Relaxed structures: P42/mnm MoO2(101) on Fd-3m MgAl2O4(111)

2 cells of MoO2(101) on 2 of MgAl2O4(111), with [10-1] along [1-10]; the film is strained by +1.7% and +0.5% in the plane and −0.7% along its normal. The learned potential PET-MAD placed the film on the substrate, for up to three pairs of terminations. DFT then relaxed up to 6 Å on each side of the interface, with the rest of the substrate held and the rest of the film rigid, and the same atoms of each slab alone.

The interface (32 Al, 16 Mg, 20 Mo and 104 O atoms), relaxed in r2SCAN+rVV10:
172
Lattice="-2.8502 4.9368 0 -8.5507 -4.9368 0 0 0 43.2" pbc="T T F"
Al -5.713 3.282 6.54
Mg -5.799 -3.348 6.919
Mg -2.748 1.707 6.993
O -4.177 -2.411 7.34
O -2.879 -0.136 7.322
O -4.407 2.514 7.328
O -7.181 -2.414 7.62
O -8.531 -0.075 7.623
O -2.866 4.926 7.649
O -9.865 -2.407 7.665
O -5.688 0.008 7.656
Al -8.509 -3.26 8.52
Al -9.927 -0.804 8.519
Al -7.168 -0.848 8.489
Al -4.369 -0.79 8.626
Al -5.72 1.55 8.628
Al -1.313 -0.759 8.653
O -2.849 -1.643 9.415
O -8.523 -1.63 9.598
O -7.317 -4.224 9.747
O -4.382 0.762 9.698
O -5.647 -1.461 9.759
O -1.308 0.702 9.754
O -6.938 0.78 9.761
O -2.896 3.453 9.754
Mg -5.743 -3.316 10.328
Mg -2.808 1.669 10.377
Al -8.542 -4.932 10.93
Al -5.72 -0.011 10.95
Mg -2.849 -1.645 11.443
Mg -8.552 -1.647 11.491
O -8.551 -3.468 12.172
O -10.129 -0.734 12.172
O -6.972 -0.734 12.172
O -4.429 -0.734 12.172
O -1.272 -0.734 12.172
O -5.7 1.469 12.172
O -5.7 -3.291 12.297
O -2.85 1.646 12.297
Al -7.126 -4.114 13.273
Al -5.7 -1.646 13.273
Al -7.126 0.823 13.273
Al -4.275 0.823 13.273
Al -1.425 0.823 13.273
Al -2.85 3.291 13.273
O -5.7 0 14.249
O 0 0 14.249
O -6.972 -2.557 14.374
O -4.429 -2.557 14.374
O -8.551 0.177 14.374
O -2.85 0.177 14.374
O -4.122 2.38 14.374
O -1.578 2.38 14.374
Mg -8.551 -1.646 15.018
Mg -2.85 -1.646 15.018
Al -5.7 -3.291 15.6
Al -2.85 1.646 15.6
Mg -5.7 0 16.182
Mg 0 0 16.182
O -6.972 -4.026 16.826
O -5.701 -1.823 16.826
O -7.279 0.911 16.826
O -4.122 0.911 16.826
O -1.578 0.911 16.826
O -2.85 3.114 16.826
O -8.551 -1.646 16.951
O -2.85 -1.646 16.951
Al -7.126 -2.468 17.927
Al -4.275 -2.468 17.927
Al -8.551 0 17.927
Al -2.85 0 17.927
Al -4.275 2.468 17.927
Al -1.425 2.468 17.927
O -5.7 -3.291 18.903
O -2.85 1.646 18.903
O -8.551 -3.114 19.029
O -9.823 -0.911 19.029
O -7.279 -0.911 19.029
O -4.122 -0.911 19.029
O -1.578 -0.911 19.029
O -5.7 1.822 19.029
Mg -5.699 -0.003 19.669
Mg -2.848 4.93 19.719
Al -2.832 -1.635 20.209
Al -8.59 -1.645 20.262
Mg -5.805 -3.324 20.793
Mg -2.802 1.631 20.848
O -7.026 2.504 21.367
O -7.315 -2.366 21.453
O -9.842 -2.311 21.525
O -8.536 -0.156 21.484
O -2.905 -0.226 21.471
O -4.396 2.496 21.576
O -5.601 0.031 21.673
O -2.9 4.878 21.664
Al -5.813 1.704 22.448
Al -4.263 -0.983 22.495
Al -7.207 -0.884 22.521
Al -8.631 -3.286 22.711
Al -10.01 -0.763 22.716
Al -1.476 -0.752 22.73
O -1.505 0.864 23.504
O -5.773 3.199 23.52
O -7.284 -4.124 23.604
O -8.532 -1.598 23.64
O -5.71 -1.53 23.572
O -6.915 0.751 23.603
O -2.913 3.619 23.949
Mg -2.983 1.744 24.117
Mg -8.582 1.557 24.188
Al -5.917 -0.213 24.725
O -4.336 0.472 24.665
O -5.946 -2.83 26.033
O -1.814 -0.431 25.992
O -6.995 -0.235 26.085
O -2.859 2.188 26.071
Mo -2.893 4.041 26.109
Mo -7.785 -2.066 26.631
Mo -3.38 0.404 26.576
Mo -7.05 1.709 26.8
O -9.511 -1.087 26.898
O -8.436 -3.885 27.102
O -4.098 -1.279 27.154
O -5.175 1.406 27.167
O -3.513 3.524 28.18
O -6.762 -1.827 28.259
O -2.505 0.777 28.319
O -7.827 0.914 28.319
Mo -8.516 -0.935 28.672
Mo -4.917 -2.011 28.949
Mo -0.653 0.447 28.972
Mo -4.185 1.794 28.98
O -9.123 -2.562 29.482
O -4.835 -0.039 29.528
O -10.173 0.089 29.543
O -5.932 2.609 29.529
O -7.473 -0.555 30.572
O -1.371 -0.397 30.621
O -3.081 1.932 30.623
O -5.663 -2.84 30.656
Mo -5.537 -0.931 31.176
Mo -9.1 0.305 31.175
Mo -1.262 1.537 31.176
Mo -4.825 2.773 31.175
O -7.943 -3.665 31.888
O -9.807 -1.452 31.888
O -3.667 -1.196 31.888
O -5.532 1.016 31.888
O -6.409 -1.413 32.948
O -2.133 1.055 32.948
O -8.248 0.817 32.951
O -3.973 3.285 32.951
Mo -7.048 -3.12 33.684
Mo -2.773 -0.652 33.684
Mo -6.45 0.514 33.684
Mo -2.174 2.983 33.684
O -8.837 -2.322 34.227
O -10.523 -0.003 34.227
O -4.562 0.146 34.227
O -6.248 2.465 34.227
O -5.967 -2.918 35.391
O -1.692 -0.449 35.391
O -7.164 -0.32 35.39
O -2.889 2.148 35.39
Mo -7.832 -2.22 35.84
Mo -3.557 0.248 35.84
Mo -6.834 1.648 35.84
Mo -2.558 4.117 35.84
O -8.224 -3.894 36.555
O -3.948 -1.425 36.555
O -9.469 -1.319 36.553
O -5.193 1.149 36.553

The slab of Fd-3m MgAl2O4(111) alone (32 Al, 16 Mg and 64 O atoms), relaxed in r2SCAN+rVV10:
112
Lattice="-2.8502 4.9368 0 -8.5507 -4.9368 0 0 0 32" pbc="T T F"
Al -5.713 3.282 6.94
Mg -5.799 -3.348 7.319
Mg -2.748 1.707 7.393
O -4.177 -2.411 7.74
O -2.879 -0.136 7.722
O -4.407 2.514 7.728
O -7.181 -2.414 8.02
O -8.531 -0.075 8.023
O -2.866 4.926 8.049
O -9.865 -2.407 8.065
O -5.688 0.008 8.056
Al -8.509 -3.26 8.92
Al -9.927 -0.804 8.919
Al -7.168 -0.848 8.889
Al -4.369 -0.79 9.027
Al -5.72 1.55 9.028
Al -1.313 -0.759 9.053
O -2.849 -1.643 9.815
O -8.523 -1.63 9.998
O -7.317 -4.224 10.147
O -4.382 0.762 10.098
O -5.647 -1.461 10.159
O -1.308 0.702 10.154
O -6.938 0.78 10.162
O -2.896 3.453 10.155
Mg -5.743 -3.316 10.728
Mg -2.808 1.669 10.778
Al -8.542 -4.932 11.33
Al -5.72 -0.011 11.35
Mg -2.849 -1.645 11.843
Mg -8.552 -1.647 11.891
O -8.551 -3.468 12.572
O -10.129 -0.734 12.572
O -6.972 -0.734 12.572
O -4.429 -0.734 12.572
O -1.272 -0.734 12.572
O -5.7 1.469 12.572
O -5.7 -3.291 12.697
O -2.85 1.646 12.697
Al -7.126 -4.114 13.673
Al -5.7 -1.646 13.673
Al -7.126 0.823 13.673
Al -4.275 0.823 13.673
Al -1.425 0.823 13.673
Al -2.85 3.291 13.673
O -5.7 0 14.649
O 0 0 14.649
O -6.972 -2.557 14.774
O -4.429 -2.557 14.774
O -8.551 0.177 14.774
O -2.85 0.177 14.774
O -4.122 2.38 14.774
O -1.578 2.38 14.774
Mg -8.551 -1.646 15.419
Mg -2.85 -1.646 15.419
Al -5.7 -3.291 16
Al -2.85 1.646 16
Mg -5.7 0 16.582
Mg 0 0 16.582
O -6.972 -4.026 17.227
O -5.701 -1.823 17.227
O -7.279 0.911 17.227
O -4.122 0.911 17.227
O -1.578 0.911 17.227
O -2.85 3.114 17.227
O -8.551 -1.646 17.352
O -2.85 -1.646 17.352
Al -7.126 -2.468 18.328
Al -4.275 -2.468 18.328
Al -8.551 0 18.328
Al -2.85 0 18.328
Al -4.275 2.468 18.328
Al -1.425 2.468 18.328
O -5.7 -3.291 19.303
O -2.85 1.646 19.303
O -8.551 -3.114 19.429
O -9.823 -0.911 19.429
O -7.279 -0.911 19.429
O -4.122 -0.911 19.429
O -1.578 -0.911 19.429
O -5.7 1.822 19.429
Mg -8.549 -4.936 20.087
Mg -5.703 -0.001 20.135
Al -8.569 -1.656 20.65
Al -2.823 -1.63 20.63
Mg -5.743 -3.315 21.209
Mg -2.801 1.674 21.254
O -2.899 -0.182 21.85
O -4.457 2.517 21.85
O -9.781 -2.356 21.868
O -7.244 -2.355 21.855
O -4.177 -2.412 21.928
O -8.512 -0.159 21.854
O -0.026 -0.015 21.994
O -5.71 -0.006 22.247
Al -7.262 -0.9 22.923
Al -4.157 -0.861 22.97
Al -5.675 1.766 22.97
Al -8.585 -3.324 23.074
Al -10.022 -0.836 23.074
Al -1.372 -0.792 23.104
O -7.244 -4.182 23.943
O -8.521 -1.627 23.974
O -1.355 0.765 23.99
O -5.702 3.29 23.967
O -2.865 3.381 23.99
O -4.346 0.781 24.29
O -5.645 -1.535 24.356
O -7.003 0.813 24.35
Mg -5.829 -3.366 24.628
Mg -2.725 1.718 24.66
Al -5.676 0.014 24.969

The strained slab of P42/mnm MoO2(101) alone (20 Mo and 40 O atoms), relaxed in r2SCAN+rVV10:
60
Lattice="-2.8502 4.9368 0 -8.5507 -4.9368 0 0 0 24" pbc="T T F"
O -5.907 -2.784 6.774
O -7.244 -0.266 6.775
O -1.633 -0.318 6.776
O -2.971 2.202 6.775
Mo -7.55 -2.064 7.325
Mo -3.276 0.404 7.325
Mo -7.048 1.517 7.325
Mo -2.773 3.985 7.325
O -8.319 -3.745 7.891
O -4.045 -1.278 7.891
O -9.483 -1.127 7.891
O -5.208 1.341 7.891
O -6.763 -1.593 9.009
O -2.487 0.873 9.009
O -7.847 1.069 9.01
O -3.576 3.538 9.008
Mo -4.913 -1.896 9.75
Mo -8.512 -0.683 9.751
Mo -0.637 0.572 9.75
Mo -4.237 1.785 9.751
O -9.075 -2.449 10.293
O -4.8 0.02 10.293
O -10.228 0.177 10.293
O -5.953 2.645 10.293
O -5.644 -2.812 11.361
O -7.353 -0.507 11.361
O -1.37 -0.343 11.361
O -3.079 1.959 11.362
Mo -5.516 -0.894 11.931
Mo -9.079 0.343 11.93
Mo -1.24 1.575 11.931
Mo -4.803 2.811 11.93
O -7.921 -3.627 12.643
O -9.786 -1.414 12.643
O -3.646 -1.159 12.643
O -5.511 1.054 12.643
O -6.387 -1.375 13.703
O -8.227 0.855 13.706
O -2.112 1.093 13.703
O -3.951 3.323 13.706
Mo -7.027 -3.082 14.439
Mo -2.752 -0.614 14.439
Mo -6.428 0.552 14.439
Mo -2.153 3.021 14.439
O -8.816 -2.284 14.982
O -10.502 0.035 14.983
O -4.541 0.184 14.982
O -6.227 2.503 14.983
O -5.946 -2.88 16.146
O -1.67 -0.412 16.146
O -7.143 -0.283 16.145
O -2.867 2.186 16.145
Mo -7.811 -2.183 16.595
Mo -3.535 0.286 16.595
Mo -6.813 1.686 16.595
Mo -2.537 4.154 16.595
O -8.202 -3.856 17.31
O -3.927 -1.387 17.31
O -9.447 -1.281 17.308
O -5.172 1.187 17.308
